Relaxed crystal structures

CeZnGe2 (I4/mmm), relaxed in r2SCAN:
{"group": "I4/mmm", "cell": {"a": 4.052, "c": 20.054}, "sites": [["Ce", "4e", 0, 0, 0.1148], ["Zn", "4d", 0, 0.5, 0.25], ["Ge", "4c", 0, 0.5, 0], ["Ge", "4e", 0, 0, 0.3301]]}

Dy5InGe2 (I4/mcm), relaxed in r2SCAN:
{"group": "I4/mcm", "cell": {"a": 7.83, "c": 13.704}, "sites": [["Dy", "4c", 0, 0, 0], ["Dy", "16l", 0.1592, 0.6592, 0.1401], ["In", "4a", 0, 0, 0.25], ["Ge", "8h", 0.3547, 0.8547, 0]]}

Sm2GaGe (P21/m), relaxed in r2SCAN:
{"group": "P2_1/m", "cell": {"a": 5.935, "b": 4.056, "c": 8.606, "beta": 108.04}, "sites": [["Sm", "2e", 0.2085, 0.25, 0.4282], ["Sm", "2e", 0.7123, 0.25, 0.9309], ["Ga", "2e", 0.6366, 0.25, 0.2872], ["Ge", "2e", 0.1391, 0.25, 0.788]]}
